Relaxed structures from a DFT study of W(NtBu)2(NMe2)2 adsorbed on amorphous SiO2 with 4.1 OH per nm²

They can include metastable forms and reference structures, such as a clean host or a free molecule. Learned potentials proposed many of the starting structures, and made any amorphous part.

A slab (C12H54N4O120Si58W), relaxed in r2SCAN+rVV10 with the first 68 atoms held:
249
Lattice="16.9037 0 0 -0.0083 17.1644 0 0 0 35" pbc="T T F"
H 10.616 1.342 5
H 2.16 9.924 5
H 2.668 0.668 5.221
H 15.612 7.37 5.189
H 7.798 8.538 5.236
H 11.116 9.251 5.221
H 7.156 15.953 5.189
H 16.245 17.12 5.236
O 8.445 7.943 5.618
O 16.893 16.526 5.618
O 2.127 1.013 5.933
O 10.575 9.595 5.933
O 16.772 5.327 6.092
O 8.316 13.909 6.092
H 2.018 3.974 6.212
H 10.465 12.556 6.212
Si 10.798 1.415 6.449
Si 15.903 6.655 6.436
Si 2.342 9.997 6.449
Si 7.447 15.237 6.436
O 12.301 2.023 6.744
Si 9.534 8.569 6.654
O 3.845 10.605 6.744
Si 1.078 17.151 6.654
H 5.013 0.811 6.884
H 13.46 9.393 6.884
Si 1.007 4.649 7.027
Si 9.455 13.231 7.027
O 9.667 2.399 7.086
O 14.518 6.223 7.147
O 2.218 8.501 7.092
O 1.211 10.981 7.086
O 6.062 14.805 7.147
O 10.665 17.083 7.092
O 10.306 7.273 7.21
O 1.85 15.855 7.21
O 16.693 7.598 7.481
O 8.237 16.18 7.481
O 14.925 2.126 7.704
O 6.469 10.708 7.704
O 0.374 0.865 7.784
O 1.732 5.891 7.81
O 8.822 9.447 7.784
O 10.179 14.474 7.81
O 10.386 4.781 7.875
O 1.93 13.363 7.875
Si 13.327 1.973 8
O 0.263 3.551 7.951
Si 1.32 7.47 7.968
Si 4.871 10.555 8
O 8.71 12.133 7.951
Si 9.767 16.052 7.968
Si 16.445 2.143 8.301
Si 9.608 3.451 8.312
Si 10.825 6.255 8.346
Si 7.989 10.725 8.301
Si 1.152 12.034 8.312
Si 2.369 14.837 8.346
O 13.062 0.506 8.647
O 4.606 9.089 8.647
O 8.096 3.811 8.835
O 16.543 12.393 8.835
O 12.956 3.131 9.101
O 4.5 11.713 9.101
O 10.351 2.717 9.562
O 1.894 11.3 9.562
O 10.039 6.651 9.685
O 1.583 15.233 9.685
Si 5.174 0.869 8.329
Si 13.627 9.448 8.329
O 6.316 1.984 8.458
O 14.763 10.569 8.459
O 12.415 6.216 8.659
Si 14.005 6.524 8.669
O 3.959 14.794 8.66
Si 5.548 15.107 8.669
O 14.195 8.088 8.988
O 5.731 16.671 8.992
O 3.822 1.242 9.144
O 12.281 9.819 9.156
O 1.252 7.877 9.534
O 9.697 16.453 9.537
Si 7.001 2.896 9.57
Si 15.451 11.477 9.572
O 14.897 5.772 9.807
O 6.441 14.355 9.812
O 16.487 1.977 9.901
O 8.037 10.561 9.902
Si 13.198 0.096 10.214
Si 4.744 8.675 10.215
O 5.824 3.758 10.274
O 14.268 12.339 10.277
O 2.1 2.539 10.541
O 6.159 7.986 10.503
O 10.563 11.114 10.54
O 14.6 16.557 10.492
O 7.91 1.986 10.575
O 16.357 10.574 10.581
Si 3.259 1.415 10.656
Si 13.174 3.002 10.706
O 3.526 7.757 10.709
Si 11.717 9.982 10.667
Si 4.717 11.581 10.704
O 11.973 16.34 10.715
O 0.152 4.375 10.779
O 8.604 12.956 10.777
Si 9.466 2.365 10.91
Si 0.554 2.797 10.917
Si 1.013 10.944 10.913
Si 9.016 11.378 10.91
O 14.652 3.514 11.036
Si 15.52 4.874 11.01
Si 1.957 8.094 10.967
O 6.196 12.092 11.039
Si 7.066 13.45 11.008
Si 10.405 16.684 10.965
O 13.12 1.444 11.101
Si 10.057 7.349 11.14
O 4.664 10.025 11.105
Si 1.597 15.933 11.138
O 11.176 8.542 11.215
O 2.707 17.134 11.199
O 8.626 8.034 11.369
O 0.161 16.602 11.37
O 10.19 1.05 11.492
O 1.735 9.628 11.495
O 4.437 2.01 11.631
Si 5.186 3.464 11.744
O 12.187 3.77 11.733
O 12.887 10.586 11.651
Si 13.636 12.036 11.744
O 3.727 12.349 11.727
Si 7.095 7.855 11.812
O 0.931 12.256 11.85
Si 15.532 16.433 11.805
O 9.381 3.67 11.851
O 1.42 7.159 12.161
O 9.868 15.761 12.175
O 4.165 4.576 12.326
O 10.22 6.19 12.267
O 12.586 13.128 12.348
O 1.773 14.779 12.27
O 0.36 2.213 12.402
O 6.806 6.367 12.363
O 8.837 10.805 12.4
O 15.231 14.944 12.357
O 15.412 5.448 12.518
O 6.961 14.015 12.523
H 6.516 0.65 12.625
O 6.496 3.627 12.71
O 14.934 12.211 12.719
O 15.255 0.479 12.866
O 6.817 9.069 12.883
H 4.386 16.803 12.942
Si 9.687 4.814 12.957
Si 1.235 13.4 12.955
Si 12.22 3.685 13.385
Si 6.845 5.088 13.37
H 4.51 10.135 13.422
Si 3.751 12.238 13.377
Si 15.292 13.675 13.369
Si 16.152 1.716 13.465
Si 7.742 10.298 13.468
H 13.08 1.622 13.572
C 6.74 0.494 13.686
O 3.496 6.709 13.717
Si 1.936 7.186 13.719
Si 10.383 15.849 13.729
O 15.259 3.015 13.801
Si 4.108 5.22 13.849
O 3.839 10.682 13.848
O 6.844 11.588 13.831
Si 12.553 13.826 13.834
O 11.921 15.297 13.755
H 7.207 16.673 13.781
O 12.32 2.132 13.875
O 10.82 4.243 13.938
Si 14.96 4.628 13.873
O 8.372 5.039 13.884
O 2.366 12.829 13.94
Si 6.506 13.188 13.874
O 16.817 13.625 13.878
H 7.438 1.259 14.019
O 13.347 4.666 13.962
O 4.894 13.198 13.959
C 4.555 16.692 14.015
H 10.918 0.862 14.121
H 2.339 9.367 14.165
H 4.933 15.683 14.209
O 10.289 0.157 14.35
O 5.645 5.332 14.432
O 1.76 8.628 14.401
O 14.075 13.91 14.424
N 5.512 0.54 14.471
H 3.591 16.794 14.518
O 1.102 6.09 14.587
O 8.6 9.779 14.739
O 9.487 14.847 14.652
O 16.851 1.105 14.789
O 3.175 4.338 14.808
O 11.563 12.993 14.832
H 1.67 5.334 14.851
H 11.631 12.039 14.911
H 9.99 14.071 14.95
H 16.447 5.736 15.058
H 7.91 14.414 15.063
O 15.577 5.3 15.18
O 7.072 13.922 15.175
H 0.368 1.723 15.39
H 8.15 9.318 15.449
H 3.577 3.587 15.456
H 9.227 2.523 15.634
H 2.367 1.3 15.979
W 5.334 1.198 16.293
H 8.591 3.924 16.508
H 4.824 14.461 16.476
H 8.955 0.201 16.57
N 3.883 2.644 16.57
H 1.785 2.852 16.64
C 9.049 2.941 16.626
N 6.889 1.894 16.723
C 2.545 2.062 16.741
H 3.161 15.015 16.742
H 10.013 3.061 17.126
C 4.087 14.716 17.237
N 4.814 17.015 17.299
C 8.14 2.011 17.434
H 5.09 4.122 17.453
C 8.785 0.628 17.559
C 4.143 3.62 17.641
H 2.43 1.594 17.724
H 3.343 4.37 17.656
H 3.885 13.828 17.84
H 6.67 15.198 18.003
H 9.748 0.706 18.07
C 4.613 15.854 18.122
H 8.13 17.124 18.128
H 4.183 3.142 18.626
H 7.398 3.582 18.734
H 2.63 16.476 18.743
C 7.866 2.599 18.821
C 5.933 15.435 18.772
C 3.581 16.199 19.201
H 7.197 1.944 19.383
H 8.798 2.708 19.379
H 5.785 14.55 19.395
H 6.321 16.24 19.399
H 3.932 17.034 19.811
H 3.412 15.338 19.852

A slab (C12H54N4O120Si58W), relaxed in r2SCAN+rVV10 with the first 68 atoms held:
249
Lattice="16.9037 0 0 -0.0083 17.1644 0 0 0 35" pbc="T T F"
H 10.616 1.342 5
H 2.16 9.924 5
H 2.668 0.668 5.221
H 15.612 7.37 5.189
H 7.798 8.538 5.236
H 11.116 9.251 5.221
H 7.156 15.953 5.189
H 16.245 17.12 5.236
O 8.445 7.943 5.618
O 16.893 16.526 5.618
O 2.127 1.013 5.933
O 10.575 9.595 5.933
O 16.772 5.327 6.092
O 8.316 13.909 6.092
H 2.018 3.974 6.212
H 10.465 12.556 6.212
Si 10.798 1.415 6.449
Si 15.903 6.655 6.436
Si 2.342 9.997 6.449
Si 7.447 15.237 6.436
O 12.301 2.023 6.744
Si 9.534 8.569 6.654
O 3.845 10.605 6.744
Si 1.078 17.151 6.654
H 5.013 0.811 6.884
H 13.46 9.393 6.884
Si 1.007 4.649 7.027
Si 9.455 13.231 7.027
O 9.667 2.399 7.086
O 14.518 6.223 7.147
O 2.218 8.501 7.092
O 1.211 10.981 7.086
O 6.062 14.805 7.147
O 10.665 17.083 7.092
O 10.306 7.273 7.21
O 1.85 15.855 7.21
O 16.693 7.598 7.481
O 8.237 16.18 7.481
O 14.925 2.126 7.704
O 6.469 10.708 7.704
O 0.374 0.865 7.784
O 1.732 5.891 7.81
O 8.822 9.447 7.784
O 10.179 14.474 7.81
O 10.386 4.781 7.875
O 1.93 13.363 7.875
Si 13.327 1.973 8
O 0.263 3.551 7.951
Si 1.32 7.47 7.968
Si 4.871 10.555 8
O 8.71 12.133 7.951
Si 9.767 16.052 7.968
Si 16.445 2.143 8.301
Si 9.608 3.451 8.312
Si 10.825 6.255 8.346
Si 7.989 10.725 8.301
Si 1.152 12.034 8.312
Si 2.369 14.837 8.346
O 13.062 0.506 8.647
O 4.606 9.089 8.647
O 8.096 3.811 8.835
O 16.543 12.393 8.835
O 12.956 3.131 9.101
O 4.5 11.713 9.101
O 10.351 2.717 9.562
O 1.894 11.3 9.562
O 10.039 6.651 9.685
O 1.583 15.233 9.685
Si 5.18 0.865 8.329
Si 13.621 9.452 8.328
O 6.321 1.982 8.454
O 14.749 10.581 8.467
O 12.416 6.215 8.66
Si 14.005 6.528 8.669
O 3.959 14.797 8.659
Si 5.549 15.104 8.669
O 14.192 8.093 8.987
O 5.737 16.669 8.989
O 12.264 9.817 9.139
O 3.837 1.243 9.159
O 1.256 7.871 9.537
O 9.703 16.458 9.535
Si 7.003 2.893 9.567
Si 15.447 11.484 9.578
O 14.899 5.777 9.811
O 6.442 14.347 9.803
O 16.494 1.978 9.902
O 8.037 10.56 9.902
Si 13.203 0.097 10.215
Si 4.749 8.68 10.215
O 5.816 3.756 10.265
O 14.276 12.351 10.296
O 6.166 7.994 10.502
O 14.612 16.572 10.497
O 7.908 1.989 10.578
O 2.112 2.529 10.552
O 16.356 10.571 10.577
O 10.559 11.107 10.553
Si 3.272 1.402 10.671
Si 13.174 3.002 10.704
O 3.533 7.756 10.714
Si 11.717 9.979 10.656
Si 4.718 11.585 10.705
O 11.979 16.34 10.715
O 0.156 4.376 10.778
O 8.605 12.955 10.77
Si 9.467 2.36 10.912
Si 0.564 2.798 10.913
Si 1.01 10.945 10.911
Si 9.01 11.377 10.919
O 14.653 3.513 11.031
Si 15.521 4.872 11.009
Si 1.965 8.101 10.965
O 6.194 12.098 11.049
Si 7.07 13.453 11.007
Si 10.409 16.678 10.966
O 13.122 1.446 11.105
Si 10.058 7.348 11.139
O 4.661 10.029 11.101
Si 1.609 15.93 11.141
O 11.185 8.531 11.198
O 2.729 17.122 11.216
O 8.631 8.036 11.384
O 0.179 16.617 11.371
O 10.19 1.045 11.495
O 1.739 9.632 11.49
O 12.907 10.567 11.625
O 4.441 2.012 11.654
Si 5.188 3.465 11.736
O 12.184 3.77 11.728
O 3.721 12.35 11.722
Si 7.095 7.889 11.822
Si 13.637 12.025 11.759
O 0.922 12.256 11.846
Si 15.55 16.437 11.804
O 9.382 3.668 11.851
O 1.428 7.176 12.172
O 9.871 15.741 12.159
O 4.138 4.556 12.339
O 10.223 6.187 12.265
O 1.772 14.771 12.268
O 15.261 14.939 12.338
O 0.373 2.228 12.405
O 6.787 6.402 12.383
O 8.821 10.817 12.41
O 12.585 13.093 12.387
O 15.411 5.434 12.523
O 6.969 14.04 12.51
O 6.49 3.654 12.703
O 14.942 12.203 12.731
O 15.272 0.475 12.883
O 6.809 9.111 12.867
Si 9.683 4.814 12.954
Si 1.24 13.392 12.954
Si 12.205 3.671 13.38
Si 6.841 5.113 13.369
Si 3.766 12.255 13.373
Si 15.307 13.675 13.358
H 12.997 1.582 13.455
Si 16.174 1.725 13.466
H 4.617 10.183 13.513
Si 7.732 10.322 13.503
H 11.033 9.46 13.638
Si 1.925 7.256 13.731
O 11.927 15.257 13.729
Si 10.379 15.77 13.716
O 15.244 2.998 13.803
Si 4.102 5.244 13.831
O 3.469 6.714 13.764
O 12.301 2.116 13.857
O 10.813 4.244 13.942
Si 14.946 4.612 13.873
O 8.366 5.047 13.881
H 12.603 8.676 13.911
O 3.883 10.704 13.859
O 6.863 11.639 13.857
O 2.367 12.81 13.936
O 4.891 13.243 13.936
Si 6.504 13.238 13.871
O 16.828 13.624 13.883
Si 12.569 13.788 13.88
O 13.332 4.652 13.96
H 10.818 0.789 14.149
H 2.426 9.432 14.132
C 11.871 9.371 14.339
O 10.242 0.051 14.396
O 5.623 5.328 14.426
O 1.811 8.72 14.367
H 12.34 10.349 14.438
O 14.108 13.941 14.421
O 1.035 6.234 14.635
O 9.517 14.697 14.588
O 0.122 1.23 14.752
O 3.117 4.393 14.819
O 8.44 9.677 14.786
H 3.168 3.436 14.859
H 1.54 5.455 14.922
H 10.085 7.429 14.889
O 11.655 12.934 14.907
H 10.058 13.95 14.902
H 16.371 5.804 15.063
H 7.93 14.405 15.064
O 15.543 5.297 15.183
H 11.752 6.865 15.163
O 7.052 13.987 15.171
H 16.563 0.836 15.493
H 8.873 10.207 15.494
C 10.955 7.508 15.555
N 11.403 8.89 15.626
H 11.992 12.357 15.653
H 14.658 11.903 15.803
H 10.664 7.146 16.54
H 14.959 10.483 16.811
C 14.818 11.566 16.826
H 8.194 12.499 16.798
H 13.355 13.903 16.817
H 9.939 12.818 16.906
N 12.423 11.356 17.105
W 11.224 10.018 17.197
N 9.392 10.808 17.207
H 15.731 12.032 17.202
C 9.118 12.239 17.325
H 7.353 10.288 17.36
H 8.476 8.956 17.648
C 13.62 11.93 17.71
C 8.315 10.022 17.812
C 13.451 13.45 17.802
H 14.322 13.893 18.29
H 9 12.531 18.377
H 12.564 13.696 18.39
H 12.665 6.657 18.506
N 11.388 8.99 18.601
H 10.149 6.642 18.892
H 8.254 10.205 18.892
H 13.939 10.282 19.074
C 13.832 11.367 19.114
C 12.785 7.211 19.438
H 13.681 7.828 19.356
H 14.734 11.792 19.559
C 11.555 8.085 19.706
C 10.302 7.208 19.813
H 12.98 11.604 19.753
H 9.42 7.825 19.991
H 12.927 6.498 20.253
H 10.403 6.501 20.638
C 11.74 8.879 21.002
H 12.642 9.488 20.956
H 10.885 9.537 21.169
H 11.824 8.197 21.851

A slab (C12H54N4O120Si58W), relaxed in r2SCAN+rVV10 with the first 68 atoms held:
249
Lattice="16.9037 0 0 -0.0083 17.1644 0 0 0 35" pbc="T T F"
H 10.616 1.342 5
H 2.16 9.924 5
H 2.668 0.668 5.221
H 15.612 7.37 5.189
H 7.798 8.538 5.236
H 11.116 9.251 5.221
H 7.156 15.953 5.189
H 16.245 17.12 5.236
O 8.445 7.943 5.618
O 16.893 16.526 5.618
O 2.127 1.013 5.933
O 10.575 9.595 5.933
O 16.772 5.327 6.092
O 8.316 13.909 6.092
H 2.018 3.974 6.212
H 10.465 12.556 6.212
Si 10.798 1.415 6.449
Si 15.903 6.655 6.436
Si 2.342 9.997 6.449
Si 7.447 15.237 6.436
O 12.301 2.023 6.744
Si 9.534 8.569 6.654
O 3.845 10.605 6.744
Si 1.078 17.151 6.654
H 5.013 0.811 6.884
H 13.46 9.393 6.884
Si 1.007 4.649 7.027
Si 9.455 13.231 7.027
O 9.667 2.399 7.086
O 14.518 6.223 7.147
O 2.218 8.501 7.092
O 1.211 10.981 7.086
O 6.062 14.805 7.147
O 10.665 17.083 7.092
O 10.306 7.273 7.21
O 1.85 15.855 7.21
O 16.693 7.598 7.481
O 8.237 16.18 7.481
O 14.925 2.126 7.704
O 6.469 10.708 7.704
O 0.374 0.865 7.784
O 1.732 5.891 7.81
O 8.822 9.447 7.784
O 10.179 14.474 7.81
O 10.386 4.781 7.875
O 1.93 13.363 7.875
Si 13.327 1.973 8
O 0.263 3.551 7.951
Si 1.32 7.47 7.968
Si 4.871 10.555 8
O 8.71 12.133 7.951
Si 9.767 16.052 7.968
Si 16.445 2.143 8.301
Si 9.608 3.451 8.312
Si 10.825 6.255 8.346
Si 7.989 10.725 8.301
Si 1.152 12.034 8.312
Si 2.369 14.837 8.346
O 13.062 0.506 8.647
O 4.606 9.089 8.647
O 8.096 3.811 8.835
O 16.543 12.393 8.835
O 12.956 3.131 9.101
O 4.5 11.713 9.101
O 10.351 2.717 9.562
O 1.894 11.3 9.562
O 10.039 6.651 9.685
O 1.583 15.233 9.685
Si 5.175 0.868 8.329
Si 13.627 9.448 8.329
O 6.317 1.983 8.457
O 14.765 10.568 8.458
O 12.415 6.215 8.659
Si 14.005 6.524 8.668
O 3.959 14.794 8.66
Si 5.548 15.107 8.669
O 14.194 8.088 8.988
O 5.732 16.671 8.992
O 3.823 1.242 9.145
O 12.281 9.822 9.155
O 1.252 7.876 9.534
O 9.699 16.452 9.538
Si 7.001 2.896 9.57
Si 15.451 11.476 9.571
O 14.899 5.772 9.806
O 6.441 14.354 9.811
O 16.488 1.977 9.901
O 8.038 10.561 9.902
Si 13.2 0.098 10.215
Si 4.744 8.676 10.215
O 5.822 3.757 10.272
O 14.268 12.339 10.276
O 2.102 2.537 10.541
O 6.161 7.989 10.501
O 10.563 11.116 10.54
O 14.603 16.561 10.497
O 7.91 1.987 10.575
O 16.357 10.574 10.581
Si 3.261 1.414 10.657
Si 13.175 3.003 10.706
O 3.528 7.757 10.71
Si 11.718 9.984 10.666
Si 4.718 11.582 10.704
O 11.975 16.34 10.716
O 0.153 4.375 10.778
O 8.604 12.957 10.777
Si 9.467 2.365 10.911
Si 0.556 2.797 10.916
Si 1.013 10.943 10.913
Si 9.017 11.379 10.909
O 14.653 3.515 11.035
Si 15.522 4.874 11.009
Si 1.958 8.093 10.967
O 6.197 12.091 11.038
Si 7.066 13.45 11.008
Si 10.407 16.684 10.966
O 13.121 1.446 11.102
Si 10.059 7.35 11.139
O 4.663 10.026 11.105
Si 1.599 15.933 11.138
O 11.177 8.543 11.213
O 2.711 17.132 11.201
O 8.628 8.034 11.37
O 0.163 16.602 11.371
O 10.19 1.05 11.491
O 1.735 9.627 11.495
O 4.438 2.01 11.632
Si 5.187 3.464 11.744
O 12.189 3.773 11.732
O 12.887 10.587 11.651
Si 13.636 12.037 11.743
O 3.729 12.351 11.728
Si 7.096 7.858 11.812
Si 15.535 16.436 11.809
O 9.384 3.67 11.852
O 0.932 12.255 11.85
O 1.422 7.157 12.161
O 9.871 15.763 12.178
O 4.165 4.574 12.329
O 10.224 6.191 12.265
O 12.587 13.128 12.347
O 1.774 14.777 12.27
O 0.363 2.214 12.401
O 6.803 6.37 12.361
O 8.838 10.806 12.4
O 15.231 14.947 12.361
O 15.414 5.45 12.516
O 6.959 14.016 12.522
H 6.525 0.658 12.626
O 6.499 3.63 12.706
O 14.935 12.213 12.716
O 15.262 0.48 12.874
O 6.818 9.071 12.882
Si 9.69 4.817 12.954
Si 1.235 13.399 12.956
H 4.377 16.834 12.985
Si 12.222 3.689 13.385
Si 6.846 5.091 13.368
H 4.512 10.136 13.422
Si 3.752 12.24 13.379
Si 15.292 13.676 13.37
Si 16.157 1.72 13.468
Si 7.742 10.301 13.468
H 13.085 1.627 13.576
C 6.762 0.509 13.686
O 3.498 6.707 13.718
Si 1.938 7.183 13.719
Si 10.386 15.852 13.731
O 15.263 3.019 13.801
O 3.841 10.684 13.849
O 6.843 11.589 13.829
Si 12.553 13.825 13.835
O 11.923 15.297 13.758
H 7.229 16.688 13.781
O 12.323 2.136 13.876
O 10.822 4.247 13.938
Si 14.962 4.632 13.873
O 8.374 5.045 13.88
Si 4.112 5.218 13.852
O 2.366 12.828 13.941
Si 6.506 13.19 13.874
O 16.818 13.624 13.879
H 7.465 1.276 14.004
O 13.349 4.67 13.96
O 4.894 13.201 13.962
H 10.925 0.864 14.121
C 4.581 16.713 14.052
H 2.338 9.364 14.166
H 4.972 15.706 14.223
O 10.295 0.161 14.352
O 5.649 5.332 14.432
O 1.761 8.624 14.402
O 14.075 13.908 14.426
N 5.546 0.563 14.487
O 1.105 6.085 14.585
H 3.634 16.803 14.587
O 8.6 9.783 14.74
O 9.489 14.853 14.656
O 16.862 1.117 14.794
O 3.182 4.335 14.815
O 11.562 12.99 14.829
H 1.673 5.332 14.854
H 11.614 12.034 14.893
H 9.99 14.074 14.952
H 16.45 5.737 15.059
H 7.913 14.416 15.059
O 15.578 5.305 15.179
O 7.075 13.924 15.174
H 0.364 1.741 15.4
H 8.15 9.323 15.45
H 3.596 3.594 15.466
H 9.28 2.503 15.598
H 2.409 1.302 16.019
W 5.388 1.23 16.308
H 8.671 3.951 16.411
H 4.777 14.504 16.488
H 9.001 0.234 16.648
N 3.922 2.66 16.587
C 9.112 2.967 16.571
N 6.94 1.948 16.714
H 1.824 2.85 16.682
C 2.592 2.067 16.776
H 3.152 15.11 16.858
H 10.08 3.093 17.062
C 4.095 14.776 17.295
N 4.9 17.05 17.333
C 8.192 2.086 17.421
H 5.12 4.162 17.445
C 8.828 0.708 17.615
C 4.181 3.65 17.647
H 3.372 4.39 17.663
H 2.492 1.602 17.762
H 3.9 13.888 17.9
H 6.744 15.188 17.906
H 9.788 0.806 18.128
H 8.175 0.071 18.211
C 4.711 15.886 18.156
H 4.237 3.181 18.636
H 7.458 3.725 18.64
C 6.054 15.418 18.72
C 7.921 2.746 18.776
H 2.791 16.561 18.908
H 8.853 2.879 19.328
H 5.918 14.519 19.325
H 6.494 16.195 19.349
C 3.76 16.251 19.302
H 7.248 2.123 19.369
H 4.175 17.069 19.894
H 3.607 15.39 19.955

A slab (C12H54N4O120Si58W), relaxed in r2SCAN+rVV10 with the first 68 atoms held:
249
Lattice="16.9037 0 0 -0.0083 17.1644 0 0 0 35" pbc="T T F"
H 10.616 1.342 5
H 2.16 9.924 5
H 2.668 0.668 5.221
H 15.612 7.37 5.189
H 7.798 8.538 5.236
H 11.116 9.251 5.221
H 7.156 15.953 5.189
H 16.245 17.12 5.236
O 8.445 7.943 5.618
O 16.893 16.526 5.618
O 2.127 1.013 5.933
O 10.575 9.595 5.933
O 16.772 5.327 6.092
O 8.316 13.909 6.092
H 2.018 3.974 6.212
H 10.465 12.556 6.212
Si 10.798 1.415 6.449
Si 15.903 6.655 6.436
Si 2.342 9.997 6.449
Si 7.447 15.237 6.436
O 12.301 2.023 6.744
Si 9.534 8.569 6.654
O 3.845 10.605 6.744
Si 1.078 17.151 6.654
H 5.013 0.811 6.884
H 13.46 9.393 6.884
Si 1.007 4.649 7.027
Si 9.455 13.231 7.027
O 9.667 2.399 7.086
O 14.518 6.223 7.147
O 2.218 8.501 7.092
O 1.211 10.981 7.086
O 6.062 14.805 7.147
O 10.665 17.083 7.092
O 10.306 7.273 7.21
O 1.85 15.855 7.21
O 16.693 7.598 7.481
O 8.237 16.18 7.481
O 14.925 2.126 7.704
O 6.469 10.708 7.704
O 0.374 0.865 7.784
O 1.732 5.891 7.81
O 8.822 9.447 7.784
O 10.179 14.474 7.81
O 10.386 4.781 7.875
O 1.93 13.363 7.875
Si 13.327 1.973 8
O 0.263 3.551 7.951
Si 1.32 7.47 7.968
Si 4.871 10.555 8
O 8.71 12.133 7.951
Si 9.767 16.052 7.968
Si 16.445 2.143 8.301
Si 9.608 3.451 8.312
Si 10.825 6.255 8.346
Si 7.989 10.725 8.301
Si 1.152 12.034 8.312
Si 2.369 14.837 8.346
O 13.062 0.506 8.647
O 4.606 9.089 8.647
O 8.096 3.811 8.835
O 16.543 12.393 8.835
O 12.956 3.131 9.101
O 4.5 11.713 9.101
O 10.351 2.717 9.562
O 1.894 11.3 9.562
O 10.039 6.651 9.685
O 1.583 15.233 9.685
Si 5.178 0.868 8.331
Si 13.62 9.452 8.33
O 6.321 1.982 8.463
O 14.748 10.581 8.467
O 12.417 6.215 8.663
Si 14.008 6.527 8.673
O 3.959 14.796 8.659
Si 5.548 15.106 8.668
O 14.192 8.093 8.988
O 5.735 16.67 8.988
O 12.269 9.822 9.148
O 3.834 1.242 9.161
O 1.251 7.867 9.539
O 9.702 16.457 9.535
Si 7.004 2.897 9.575
Si 15.45 11.481 9.578
O 14.91 5.788 9.821
O 6.44 14.354 9.808
O 16.509 1.964 9.899
O 8.03 10.561 9.902
Si 13.204 0.093 10.212
Si 4.743 8.676 10.213
O 5.818 3.758 10.275
O 14.283 12.349 10.301
O 6.153 7.973 10.493
O 10.55 11.123 10.54
O 14.61 16.551 10.47
O 7.912 2.001 10.589
O 2.118 2.52 10.578
O 16.357 10.568 10.578
Si 3.28 1.396 10.678
Si 13.185 2.996 10.706
O 3.527 7.755 10.711
Si 11.703 9.992 10.658
Si 4.718 11.582 10.705
O 11.979 16.337 10.713
O 0.171 4.363 10.784
O 8.6 12.96 10.772
Si 9.473 2.367 10.917
Si 0.565 2.78 10.922
Si 1.011 10.945 10.91
Si 9.003 11.382 10.914
O 14.679 3.491 10.973
Si 15.531 4.853 11
Si 1.96 8.1 10.968
O 6.193 12.101 11.046
Si 7.065 13.458 11.011
Si 10.41 16.683 10.963
O 13.13 1.44 11.106
Si 10.048 7.356 11.137
O 4.666 10.026 11.099
Si 1.62 15.924 11.141
O 11.159 8.553 11.204
O 2.738 17.114 11.221
O 8.613 8.03 11.368
O 0.182 16.597 11.355
O 10.199 1.05 11.489
O 1.74 9.634 11.487
O 12.875 10.596 11.64
O 4.455 1.999 11.656
Si 5.192 3.457 11.746
O 3.724 12.349 11.726
O 12.239 3.784 11.759
Si 7.082 7.864 11.809
Si 13.634 12.037 11.759
O 0.919 12.255 11.847
Si 15.553 16.379 11.767
O 9.411 3.672 11.861
O 1.432 7.19 12.19
O 9.868 15.756 12.165
O 10.218 6.203 12.267
O 1.789 14.766 12.268
O 15.273 14.865 12.258
O 0.349 2.191 12.404
O 4.138 4.541 12.351
O 6.783 6.381 12.379
O 8.817 10.81 12.405
O 12.602 13.142 12.363
O 15.402 5.364 12.533
O 6.971 14.035 12.519
O 6.495 3.64 12.711
O 14.926 12.179 12.753
O 15.272 0.37 12.884
H 13.34 7.201 12.867
H 15.638 7.885 12.906
O 6.79 9.09 12.853
Si 9.693 4.827 12.962
Si 1.248 13.392 12.952
H 15.043 9.526 13.206
Si 15.315 13.659 13.345
Si 16.148 1.644 13.442
Si 12.224 3.685 13.413
Si 6.842 5.1 13.377
H 12.632 8.72 13.441
Si 3.774 12.261 13.378
H 4.663 10.205 13.546
Si 7.706 10.305 13.467
H 13.021 1.612 13.584
O 15.125 2.86 13.707
Si 1.958 7.305 13.743
C 15.366 8.597 13.696
O 11.929 15.317 13.732
Si 10.376 15.833 13.721
Si 4.098 5.242 13.838
O 3.485 6.72 13.754
C 13.103 7.784 13.768
O 6.832 11.613 13.824
Si 12.587 13.861 13.841
O 12.259 2.123 13.881
O 10.835 4.286 13.949
Si 14.976 4.488 13.862
O 8.37 5.043 13.882
O 3.905 10.711 13.864
O 2.369 12.803 13.937
Si 6.509 13.221 13.874
O 4.895 13.252 13.942
O 16.833 13.636 13.874
O 13.372 4.619 14.038
H 10.843 0.853 14.132
H 2.541 9.481 14.097
O 1.903 8.789 14.336
H 16.252 8.822 14.287
O 10.248 0.124 14.37
O 5.622 5.317 14.43
H 12.383 7.216 14.355
O 14.12 13.977 14.4
N 14.31 8.05 14.536
O 9.513 14.784 14.618
O 1.045 6.362 14.702
O 0.088 1.208 14.752
O 3.096 4.419 14.828
O 8.402 9.646 14.765
H 3.139 3.463 14.895
O 11.646 13.03 14.881
H 1.502 5.551 14.975
H 10.044 14.049 14.963
O 15.796 4.943 15.148
H 16.374 5.722 15.057
H 7.937 14.401 15.066
H 16.585 11.266 15.224
O 7.097 13.915 15.183
H 8.946 10.18 15.346
H 11.932 12.202 15.278
H 16.534 0.81 15.493
H 11.079 10.233 15.635
H 10.146 7.897 16.038
H 0.904 10.448 16.196
C 0.125 11.211 16.221
H 14.4 12.009 16.3
W 14.279 8.266 16.497
H 0.578 12.177 16.453
C 11.094 10.395 16.718
N 12.579 8.505 16.929
N 15.379 9.59 16.865
H 10.15 10.846 17.044
H 11.901 11.09 16.968
C 10.216 8.073 17.112
C 15.954 10.845 17.251
C 14.867 11.922 17.285
H 14.475 4.655 17.381
H 13.069 5.733 17.443
C 11.354 9.054 17.422
N 14.931 6.705 17.486
H 9.256 8.458 17.463
H 16.722 5.604 17.573
H 10.407 7.118 17.604
H 15.286 12.895 17.552
H 0.008 7.365 17.696
C 14.08 5.579 17.821
C 16.282 6.524 17.981
H 14.098 11.659 18.014
H 0.45 9.919 18.621
C 16.586 10.694 18.639
H 14.027 5.444 18.911
C 11.459 9.278 18.934
H 0.145 11.633 18.953
H 16.287 6.436 19.077
H 12.277 9.966 19.156
H 10.53 9.691 19.334
H 11.665 8.332 19.435
H 15.828 10.413 19.371
